Relaxed structures from a DFT study of a neutral P atom on Si's site in clean Si(001)-2×1

They can include metastable forms and reference structures, such as a clean host or a free molecule. Learned potentials proposed many of the starting structures, and made any amorphous part.

A slab (H32PSi223, net moment 1 μB), relaxed in r2SCAN+rVV10 with the first 64 atoms held:
256
Lattice="15.3748 0 0 0 15.3748 0 0 0 32.5" pbc="T T F"
H 1.133 1.922 6
H 2.711 1.922 6
H 4.977 1.922 6
H 6.554 1.922 6
H 8.82 1.922 6
H 10.398 1.922 6
H 12.664 1.922 6
H 14.242 1.922 6
H 1.133 5.766 6
H 2.711 5.766 6
H 4.977 5.766 6
H 6.554 5.766 6
H 8.82 5.766 6
H 10.398 5.766 6
H 12.664 5.766 6
H 14.242 5.766 6
H 1.133 9.609 6
H 2.711 9.609 6
H 4.977 9.609 6
H 6.554 9.609 6
H 8.82 9.609 6
H 10.398 9.609 6
H 12.664 9.609 6
H 14.242 9.609 6
H 1.133 13.453 6
H 2.711 13.453 6
H 4.977 13.453 6
H 6.554 13.453 6
H 8.82 13.453 6
H 10.398 13.453 6
H 12.664 13.453 6
H 14.242 13.453 6
Si 0 1.922 6.968
Si 3.844 1.922 6.968
Si 7.687 1.922 6.968
Si 11.531 1.922 6.968
Si 0 5.766 6.968
Si 3.844 5.766 6.968
Si 7.687 5.766 6.968
Si 11.531 5.766 6.968
Si 0 9.609 6.968
Si 3.844 9.609 6.968
Si 7.687 9.609 6.968
Si 11.531 9.609 6.968
Si 0 13.453 6.968
Si 3.844 13.453 6.968
Si 7.687 13.453 6.968
Si 11.531 13.453 6.968
Si 0 0 8.327
Si 3.844 0 8.327
Si 7.687 0 8.327
Si 11.531 0 8.327
Si 0 3.844 8.327
Si 3.844 3.844 8.327
Si 7.687 3.844 8.327
Si 11.531 3.844 8.327
Si 0 7.687 8.327
Si 3.844 7.687 8.327
Si 7.687 7.687 8.327
Si 11.531 7.687 8.327
Si 0 11.531 8.327
Si 3.844 11.531 8.327
Si 7.687 11.531 8.327
Si 11.531 11.531 8.327
Si 1.922 0 9.68
Si 5.766 0 9.688
Si 9.61 0 9.68
Si 13.453 0 9.688
Si 1.922 3.844 9.68
Si 5.765 3.844 9.688
Si 9.609 3.844 9.681
Si 13.453 3.843 9.688
Si 1.922 7.687 9.68
Si 5.766 7.687 9.688
Si 9.61 7.687 9.681
Si 13.453 7.687 9.688
Si 1.922 11.531 9.68
Si 5.765 11.531 9.688
Si 9.609 11.531 9.681
Si 13.453 11.531 9.688
Si 1.922 1.921 11.035
Si 5.765 1.922 11.05
Si 9.609 1.921 11.036
Si 13.453 1.921 11.05
Si 1.922 5.765 11.035
Si 9.609 5.765 11.036
Si 13.453 5.765 11.05
Si 1.922 9.609 11.035
Si 5.765 9.609 11.05
Si 9.609 9.609 11.036
Si 13.453 9.609 11.05
Si 1.922 13.454 11.035
Si 5.765 13.453 11.05
Si 9.609 13.453 11.036
Si 13.453 13.454 11.05
Si 5.765 5.765 11.05
Si 0.01 1.92 12.401
Si 3.835 1.921 12.401
Si 7.695 1.921 12.401
Si 11.523 1.922 12.401
Si 0.009 5.765 12.401
Si 3.835 5.765 12.402
Si 7.696 5.765 12.402
Si 11.523 5.765 12.401
Si 0.009 9.609 12.401
Si 3.835 9.61 12.402
Si 7.695 9.609 12.402
Si 11.523 9.61 12.401
Si 0.01 13.454 12.401
Si 3.835 13.454 12.401
Si 7.696 13.454 12.401
Si 11.523 13.454 12.401
Si 0.012 0 13.763
Si 3.828 0 13.761
Si 7.696 0 13.762
Si 11.515 0 13.761
Si 0.017 3.841 13.758
Si 3.833 3.843 13.76
Si 7.704 3.842 13.759
Si 11.522 3.843 13.76
Si 0.01 7.687 13.76
Si 3.826 7.688 13.761
Si 7.696 7.687 13.761
Si 11.514 7.688 13.759
Si 0.017 11.533 13.758
Si 3.833 11.533 13.76
Si 7.704 11.532 13.759
Si 11.522 11.532 13.76
Si 5.761 0 15.095
Si 9.605 0 15.147
Si 13.45 0 15.091
Si 1.925 3.842 15.147
Si 5.769 3.842 15.091
Si 9.613 3.842 15.145
Si 13.46 3.841 15.09
Si 1.917 7.688 15.148
Si 5.76 7.687 15.093
Si 9.605 7.687 15.146
Si 13.448 7.687 15.091
Si 1.925 11.533 15.147
Si 5.769 11.533 15.091
Si 9.613 11.533 15.145
Si 13.46 11.534 15.09
Si 1.921 0 15.151
Si 5.766 1.922 16.443
Si 13.455 1.92 16.441
Si 5.763 5.762 16.437
Si 13.454 5.763 16.436
Si 5.763 9.613 16.438
Si 13.454 9.611 16.436
Si 5.766 13.452 16.442
Si 13.455 13.455 16.441
Si 1.925 1.923 16.522
Si 9.609 1.922 16.518
Si 1.92 5.763 16.516
Si 9.607 5.764 16.514
Si 1.92 9.612 16.516
Si 9.607 9.611 16.514
Si 1.925 13.452 16.522
Si 9.609 13.453 16.518
Si 3.887 1.926 17.845
Si 7.648 1.922 17.84
Si 11.573 1.919 17.837
Si 15.335 1.92 17.84
Si 3.882 5.762 17.836
Si 7.644 5.762 17.833
Si 11.572 5.759 17.83
Si 15.333 5.765 17.837
Si 3.881 9.612 17.836
Si 7.644 9.613 17.833
Si 11.572 9.615 17.83
Si 15.333 9.611 17.837
Si 3.887 13.449 17.844
Si 7.648 13.453 17.84
Si 11.573 13.455 17.837
Si 15.335 13.456 17.84
Si 3.928 0 19.198
Si 7.653 0 19.2
Si 11.611 0 19.2
Si 15.338 0 19.205
Si 3.886 3.848 19.208
Si 7.608 3.844 19.199
Si 11.566 3.839 19.195
Si 15.293 3.843 19.196
Si 3.922 7.687 19.187
Si 7.643 7.688 19.183
Si 11.616 7.687 19.174
Si 15.342 7.688 19.196
Si 3.886 11.526 19.208
Si 7.608 11.531 19.199
Si 11.566 11.535 19.195
Si 15.292 11.533 19.196
Si 1.954 0 20.435
Si 9.637 0 20.44
Si 1.892 3.845 20.433
Si 9.584 3.835 20.438
Si 1.954 7.687 20.433
Si 9.639 7.687 20.397
Si 1.892 11.531 20.433
Si 9.583 11.539 20.438
Si 5.795 0 20.675
Si 13.477 0 20.68
Si 13.422 3.839 20.67
Si 5.747 3.854 20.688
Si 5.784 7.688 20.66
Si 13.475 7.688 20.659
Si 5.747 11.521 20.687
Si 13.422 11.536 20.67
Si 9.584 5.776 21.727
Si 9.584 9.598 21.726
Si 1.919 1.923 21.767
Si 9.604 1.917 21.778
Si 1.923 5.765 21.768
Si 1.923 9.61 21.767
Si 1.919 13.452 21.767
Si 9.604 13.457 21.779
Si 5.763 1.923 22.078
Si 13.445 1.923 22.086
Si 5.779 5.787 22.087
Si 13.462 5.77 22.062
Si 5.779 9.588 22.087
Si 13.461 9.606 22.062
Si 5.763 13.452 22.078
Si 13.445 13.452 22.086
Si 3.729 1.817 23.314
Si 11.41 1.805 23.33
Si 0.109 2.029 23.315
Si 7.789 2.039 23.322
Si 0.112 5.656 23.314
Si 7.847 5.792 23.281
Si 11.403 5.792 23.258
Si 3.736 5.877 23.316
Si 3.736 9.499 23.314
Si 7.847 9.583 23.281
Si 11.402 9.585 23.257
Si 0.112 9.717 23.313
Si 0.109 13.344 23.315
Si 7.789 13.335 23.323
Si 3.729 13.56 23.314
Si 11.41 13.571 23.33
Si 0.988 7.686 24.05
Si 2.852 11.529 24.05
Si 0.992 -0.001 24.05
Si 8.668 -0.001 24.075
Si 2.852 3.849 24.05
Si 10.487 3.813 24.052
Si 10.486 11.564 24.053
Si 10.573 7.688 24.379
P 8.285 7.687 24.538
Si 8.277 3.916 24.709
Si 8.276 11.459 24.711
Si 3.212 0.001 24.77
Si 10.891 0.001 24.785
Si 0.629 3.843 24.773
Si 3.205 7.689 24.771
Si 0.629 11.53 24.773

A slab (H32PSi223, net moment 1 μB), relaxed in r2SCAN+rVV10 with the first 64 atoms held:
256
Lattice="15.3748 0 0 0 15.3748 0 0 0 32.5" pbc="T T F"
H 1.133 1.922 6
H 2.711 1.922 6
H 4.977 1.922 6
H 6.554 1.922 6
H 8.82 1.922 6
H 10.398 1.922 6
H 12.664 1.922 6
H 14.242 1.922 6
H 1.133 5.766 6
H 2.711 5.766 6
H 4.977 5.766 6
H 6.554 5.766 6
H 8.82 5.766 6
H 10.398 5.766 6
H 12.664 5.766 6
H 14.242 5.766 6
H 1.133 9.609 6
H 2.711 9.609 6
H 4.977 9.609 6
H 6.554 9.609 6
H 8.82 9.609 6
H 10.398 9.609 6
H 12.664 9.609 6
H 14.242 9.609 6
H 1.133 13.453 6
H 2.711 13.453 6
H 4.977 13.453 6
H 6.554 13.453 6
H 8.82 13.453 6
H 10.398 13.453 6
H 12.664 13.453 6
H 14.242 13.453 6
Si 0 1.922 6.968
Si 3.844 1.922 6.968
Si 7.687 1.922 6.968
Si 11.531 1.922 6.968
Si 0 5.766 6.968
Si 3.844 5.766 6.968
Si 7.687 5.766 6.968
Si 11.531 5.766 6.968
Si 0 9.609 6.968
Si 3.844 9.609 6.968
Si 7.687 9.609 6.968
Si 11.531 9.609 6.968
Si 0 13.453 6.968
Si 3.844 13.453 6.968
Si 7.687 13.453 6.968
Si 11.531 13.453 6.968
Si 0 0 8.327
Si 3.844 0 8.327
Si 7.687 0 8.327
Si 11.531 0 8.327
Si 0 3.844 8.327
Si 3.844 3.844 8.327
Si 7.687 3.844 8.327
Si 11.531 3.844 8.327
Si 0 7.687 8.327
Si 3.844 7.687 8.327
Si 7.687 7.687 8.327
Si 11.531 7.687 8.327
Si 0 11.531 8.327
Si 3.844 11.531 8.327
Si 7.687 11.531 8.327
Si 11.531 11.531 8.327
Si 1.922 0 9.68
Si 5.765 0 9.688
Si 9.609 0 9.68
Si 13.453 0 9.688
Si 1.922 3.844 9.68
Si 5.766 3.844 9.688
Si 9.61 3.844 9.681
Si 13.453 3.843 9.688
Si 1.922 7.687 9.68
Si 5.765 7.687 9.688
Si 9.609 7.687 9.681
Si 13.453 7.687 9.688
Si 1.922 11.531 9.68
Si 5.766 11.531 9.688
Si 9.61 11.531 9.681
Si 13.453 11.531 9.688
Si 1.922 1.921 11.035
Si 5.765 1.921 11.05
Si 9.609 1.922 11.036
Si 1.922 5.766 11.035
Si 5.765 5.766 11.049
Si 9.609 5.765 11.036
Si 1.922 9.609 11.035
Si 5.765 9.609 11.05
Si 9.609 9.609 11.036
Si 1.922 13.453 11.035
Si 5.765 13.453 11.05
Si 9.609 13.453 11.036
Si 13.453 13.453 11.05
Si 13.453 1.921 11.05
Si 13.453 5.765 11.05
Si 13.453 9.609 11.05
Si 0.009 1.92 12.401
Si 3.835 1.921 12.401
Si 7.695 1.921 12.401
Si 11.523 1.921 12.401
Si 0.009 5.765 12.402
Si 3.835 5.766 12.401
Si 7.695 5.765 12.401
Si 11.523 5.766 12.401
Si 0.009 9.61 12.402
Si 3.835 9.609 12.401
Si 7.696 9.61 12.401
Si 11.523 9.609 12.402
Si 0.009 13.454 12.401
Si 3.835 13.454 12.401
Si 7.695 13.453 12.401
Si 11.523 13.454 12.401
Si 0.017 0 13.763
Si 3.833 0 13.761
Si 7.703 0 13.761
Si 11.522 0 13.762
Si 0.011 3.842 13.76
Si 3.827 3.844 13.759
Si 7.696 3.843 13.76
Si 11.514 3.843 13.759
Si 0.017 7.687 13.76
Si 3.834 7.688 13.761
Si 7.704 7.687 13.759
Si 11.522 7.688 13.761
Si 0.011 11.533 13.76
Si 3.827 11.532 13.759
Si 7.696 11.532 13.76
Si 11.514 11.532 13.759
Si 5.768 0 15.092
Si 9.612 0 15.148
Si 13.458 0 15.094
Si 1.919 3.842 15.147
Si 5.76 3.842 15.092
Si 9.604 3.842 15.145
Si 13.45 3.841 15.089
Si 1.927 7.687 15.147
Si 5.771 7.687 15.091
Si 9.613 7.687 15.146
Si 13.459 7.687 15.093
Si 1.919 11.532 15.147
Si 5.76 11.533 15.092
Si 9.604 11.533 15.145
Si 13.45 11.534 15.089
Si 1.927 0 15.151
Si 5.763 1.921 16.441
Si 13.452 1.922 16.441
Si 5.766 5.765 16.439
Si 13.457 5.762 16.436
Si 5.766 9.61 16.439
Si 13.457 9.613 16.436
Si 5.763 13.454 16.441
Si 13.452 13.452 16.442
Si 1.924 1.923 16.521
Si 9.607 1.922 16.518
Si 1.923 5.764 16.517
Si 9.61 5.764 16.514
Si 1.923 9.611 16.517
Si 9.61 9.611 16.514
Si 1.923 13.452 16.521
Si 9.607 13.453 16.518
Si 3.886 1.921 17.844
Si 7.643 1.92 17.838
Si 11.569 1.921 17.838
Si 15.334 1.925 17.839
Si 3.885 5.764 17.837
Si 7.648 5.763 17.835
Si 11.574 5.759 17.83
Si 15.337 5.764 17.837
Si 3.885 9.61 17.837
Si 7.648 9.612 17.835
Si 11.574 9.615 17.83
Si 15.337 9.611 17.837
Si 3.886 13.453 17.844
Si 7.644 13.456 17.838
Si 11.569 13.453 17.838
Si 15.335 13.45 17.839
Si 3.881 0 19.206
Si 7.603 0 19.201
Si 11.56 0 19.197
Si 15.291 0 19.192
Si 3.93 3.846 19.201
Si 7.648 3.841 19.196
Si 11.609 3.842 19.198
Si 15.338 3.846 19.201
Si 3.876 7.687 19.193
Si 7.61 7.688 19.189
Si 11.581 7.687 19.174
Si 15.294 7.688 19.193
Si 3.93 11.528 19.201
Si 7.648 11.534 19.197
Si 11.609 11.532 19.198
Si 15.338 11.529 19.202
Si 1.889 0 20.434
Si 9.577 0 20.441
Si 1.953 3.845 20.435
Si 9.63 3.83 20.435
Si 1.893 7.688 20.433
Si 9.6 7.688 20.403
Si 1.953 11.53 20.435
Si 9.63 11.544 20.436
Si 5.739 0 20.684
Si 13.422 0 20.664
Si 5.799 3.846 20.682
Si 13.477 3.848 20.676
Si 5.737 7.687 20.661
Si 13.426 7.687 20.665
Si 5.799 11.529 20.682
Si 13.477 11.527 20.676
Si 9.645 5.769 21.725
Si 9.645 9.606 21.725
Si 1.92 1.922 21.767
Si 9.602 1.918 21.776
Si 1.925 5.767 21.767
Si 1.925 9.608 21.769
Si 1.92 13.453 21.766
Si 9.602 13.457 21.776
Si 5.767 1.925 22.089
Si 13.452 1.919 22.068
Si 5.765 5.779 22.077
Si 13.447 5.775 22.076
Si 5.764 9.595 22.078
Si 13.447 9.6 22.077
Si 5.767 13.449 22.089
Si 13.452 13.456 22.068
Si 7.845 5.875 23.243
Si 7.845 9.498 23.244
Si 0.106 1.812 23.309
Si 7.801 1.828 23.328
Si 3.727 2.029 23.318
Si 11.422 2.018 23.306
Si 3.731 5.661 23.322
Si 11.397 5.687 23.289
Si 0.109 5.877 23.309
Si 0.108 9.495 23.31
Si 3.731 9.716 23.323
Si 11.398 9.688 23.289
Si 3.727 13.348 23.318
Si 11.422 13.359 23.305
Si 7.801 13.546 23.328
Si 0.106 13.56 23.308
Si 10.534 0.001 24.045
Si 0.979 3.844 24.046
Si 0.979 11.528 24.046
Si 2.839 0.001 24.051
Si 8.709 3.853 24.062
Si 2.844 7.688 24.057
Si 8.708 11.52 24.062
Si 10.686 7.687 24.274
P 8.396 7.686 24.561
Si 10.923 3.853 24.725
Si 10.923 11.523 24.722
Si 0.616 -0.001 24.77
Si 8.32 -0.001 24.771
Si 3.198 3.843 24.772
Si 0.623 7.686 24.775
Si 3.197 11.534 24.772

A slab (H32PSi223, net moment 1 μB), relaxed in r2SCAN+rVV10 with the first 64 atoms held:
256
Lattice="15.3748 0 0 0 15.3748 0 0 0 32.5" pbc="T T F"
H 1.133 1.922 6
H 2.711 1.922 6
H 4.977 1.922 6
H 6.554 1.922 6
H 8.82 1.922 6
H 10.398 1.922 6
H 12.664 1.922 6
H 14.242 1.922 6
H 1.133 5.766 6
H 2.711 5.766 6
H 4.977 5.766 6
H 6.554 5.766 6
H 8.82 5.766 6
H 10.398 5.766 6
H 12.664 5.766 6
H 14.242 5.766 6
H 1.133 9.609 6
H 2.711 9.609 6
H 4.977 9.609 6
H 6.554 9.609 6
H 8.82 9.609 6
H 10.398 9.609 6
H 12.664 9.609 6
H 14.242 9.609 6
H 1.133 13.453 6
H 2.711 13.453 6
H 4.977 13.453 6
H 6.554 13.453 6
H 8.82 13.453 6
H 10.398 13.453 6
H 12.664 13.453 6
H 14.242 13.453 6
Si 0 1.922 6.968
Si 3.844 1.922 6.968
Si 7.687 1.922 6.968
Si 11.531 1.922 6.968
Si 0 5.766 6.968
Si 3.844 5.766 6.968
Si 7.687 5.766 6.968
Si 11.531 5.766 6.968
Si 0 9.609 6.968
Si 3.844 9.609 6.968
Si 7.687 9.609 6.968
Si 11.531 9.609 6.968
Si 0 13.453 6.968
Si 3.844 13.453 6.968
Si 7.687 13.453 6.968
Si 11.531 13.453 6.968
Si 0 0 8.327
Si 3.844 0 8.327
Si 7.687 0 8.327
Si 11.531 0 8.327
Si 0 3.844 8.327
Si 3.844 3.844 8.327
Si 7.687 3.844 8.327
Si 11.531 3.844 8.327
Si 0 7.687 8.327
Si 3.844 7.687 8.327
Si 7.687 7.687 8.327
Si 11.531 7.687 8.327
Si 0 11.531 8.327
Si 3.844 11.531 8.327
Si 7.687 11.531 8.327
Si 11.531 11.531 8.327
Si 1.922 0 9.681
Si 5.766 0 9.688
Si 9.61 0 9.68
Si 13.453 0 9.688
Si 1.921 3.843 9.681
Si 5.766 3.844 9.688
Si 9.609 3.844 9.681
Si 13.453 3.844 9.688
Si 1.922 7.687 9.681
Si 5.766 7.687 9.688
Si 9.61 7.687 9.68
Si 13.453 7.687 9.688
Si 1.921 11.531 9.681
Si 5.766 11.531 9.688
Si 9.609 11.531 9.68
Si 13.453 11.531 9.688
Si 1.921 1.922 11.036
Si 5.766 1.922 11.049
Si 9.61 1.922 11.035
Si 13.453 1.922 11.049
Si 1.921 5.765 11.036
Si 5.766 5.765 11.049
Si 9.61 5.766 11.036
Si 13.453 5.766 11.05
Si 1.921 9.609 11.036
Si 5.766 9.609 11.049
Si 9.61 9.609 11.035
Si 13.453 9.609 11.049
Si 1.921 13.453 11.036
Si 5.766 13.453 11.049
Si 9.61 13.453 11.036
Si 13.454 13.453 11.05
Si 0.007 1.921 12.402
Si 3.835 1.922 12.401
Si 7.696 1.921 12.401
Si 11.524 1.922 12.401
Si 0.008 5.766 12.402
Si 3.835 5.766 12.401
Si 7.696 5.766 12.401
Si 11.523 5.765 12.401
Si 0.007 9.609 12.402
Si 3.835 9.61 12.401
Si 7.696 9.609 12.4
Si 11.523 9.61 12.401
Si 0.007 13.453 12.404
Si 3.835 13.453 12.4
Si 7.696 13.453 12.401
Si 11.524 13.453 12.401
Si 0.008 0 13.763
Si 3.827 -0.001 13.759
Si 7.697 -0.001 13.761
Si 11.516 0 13.76
Si 0.015 3.843 13.761
Si 3.835 3.843 13.759
Si 7.705 3.843 13.758
Si 11.524 3.843 13.761
Si 0.008 7.688 13.762
Si 3.827 7.688 13.759
Si 7.697 7.688 13.76
Si 11.515 7.688 13.759
Si 0.013 11.53 13.762
Si 3.834 11.532 13.76
Si 7.705 11.531 13.759
Si 11.523 11.532 13.761
Si 1.918 0.001 15.146
Si 13.447 -0.001 15.097
Si 1.926 3.843 15.145
Si 5.772 3.842 15.089
Si 9.615 3.842 15.145
Si 13.457 3.843 15.096
Si 1.918 7.689 15.145
Si 5.761 7.689 15.091
Si 9.606 7.689 15.145
Si 13.447 7.688 15.094
Si 1.925 11.532 15.145
Si 5.771 11.534 15.09
Si 9.615 11.533 15.145
Si 13.456 11.529 15.099
Si 5.76 15.373 15.091
Si 9.607 15.373 15.145
Si 5.767 1.921 16.438
Si 13.454 1.921 16.446
Si 5.768 5.765 16.435
Si 13.452 5.766 16.442
Si 5.765 9.613 16.437
Si 13.449 9.606 16.448
Si 5.766 13.453 16.441
Si 13.448 13.452 16.447
Si 1.925 1.923 16.517
Si 9.614 1.919 16.514
Si 1.921 5.766 16.513
Si 9.612 5.765 16.513
Si 1.921 9.61 16.515
Si 9.611 9.611 16.514
Si 1.917 13.454 16.515
Si 9.61 13.452 16.518
Si 3.888 1.925 17.838
Si 7.651 1.912 17.831
Si 11.571 1.916 17.843
Si 15.34 1.919 17.838
Si 3.885 5.766 17.83
Si 7.651 5.765 17.831
Si 11.569 5.765 17.84
Si 15.337 5.766 17.836
Si 3.883 9.617 17.834
Si 7.649 9.619 17.831
Si 11.564 9.607 17.847
Si 15.336 9.609 17.839
Si 11.566 13.45 17.847
Si 3.879 13.455 17.831
Si 7.65 13.454 17.838
Si 15.332 13.453 17.84
Si 3.927 0 19.19
Si 15.339 -0.001 19.201
Si 7.618 3.837 19.181
Si 11.573 3.842 19.196
Si 15.301 3.843 19.193
Si 3.885 3.852 19.197
Si 3.922 7.689 19.183
Si 7.656 7.693 19.179
Si 11.602 7.682 19.206
Si 15.341 7.686 19.196
Si 3.87 11.539 19.195
Si 7.608 11.534 19.199
Si 11.555 11.527 19.209
Si 15.284 11.531 19.197
Si 7.658 15.373 19.2
Si 11.606 15.371 19.208
Si 1.955 0.003 20.431
Si 1.901 3.85 20.435
Si 9.584 3.806 20.431
Si 1.956 7.692 20.431
Si 9.618 7.693 20.448
Si 1.883 11.538 20.432
Si 9.573 11.531 20.456
Si 9.634 15.363 20.456
Si 5.8 7.711 20.646
Si 5.758 3.831 20.661
Si 13.434 3.835 20.666
Si 13.482 7.688 20.669
Si 5.73 11.548 20.662
Si 13.417 11.527 20.679
Si 5.794 15.373 20.663
Si 13.48 15.372 20.677
Si 9.642 5.737 21.724
Si 1.929 1.925 21.763
Si 9.617 1.906 21.787
Si 1.957 5.774 21.766
Si 1.912 9.614 21.762
Si 9.592 9.607 21.789
Si 9.602 13.446 21.789
Si 1.918 13.459 21.77
Si 5.79 5.781 22.028
Si 5.768 1.914 22.066
Si 13.455 1.922 22.078
Si 13.469 5.759 22.055
Si 5.741 9.623 22.052
Si 13.441 9.602 22.081
Si 13.445 13.449 22.08
Si 5.766 13.462 22.077
P 7.847 5.726 23.177
Si 3.74 1.812 23.306
Si 11.426 1.806 23.32
Si 0.12 2.028 23.307
Si 7.793 2.052 23.296
Si 0.131 5.658 23.307
Si 11.425 5.838 23.282
Si 3.775 5.879 23.33
Si 3.722 9.51 23.303
Si 11.402 9.501 23.317
Si 0.105 9.711 23.314
Si 7.75 9.746 23.302
Si 0.105 13.345 23.316
Si 7.793 13.374 23.321
Si 3.732 13.566 23.311
Si 11.416 13.55 23.321
Si 8.681 7.721 23.915
Si 8.678 0.034 24.039
Si 2.876 3.844 24.044
Si 10.559 3.832 24.032
Si 1.004 7.687 24.047
Si 2.845 11.539 24.046
Si 10.534 11.529 24.039
Si 0.995 15.371 24.047
Si 8.292 3.938 24.706
Si 10.856 7.643 24.733
Si 3.216 0.003 24.77
Si 0.653 3.844 24.762
Si 3.229 7.7 24.774
Si 0.625 11.528 24.769
Si 8.316 11.542 24.766
Si 10.893 15.37 24.766
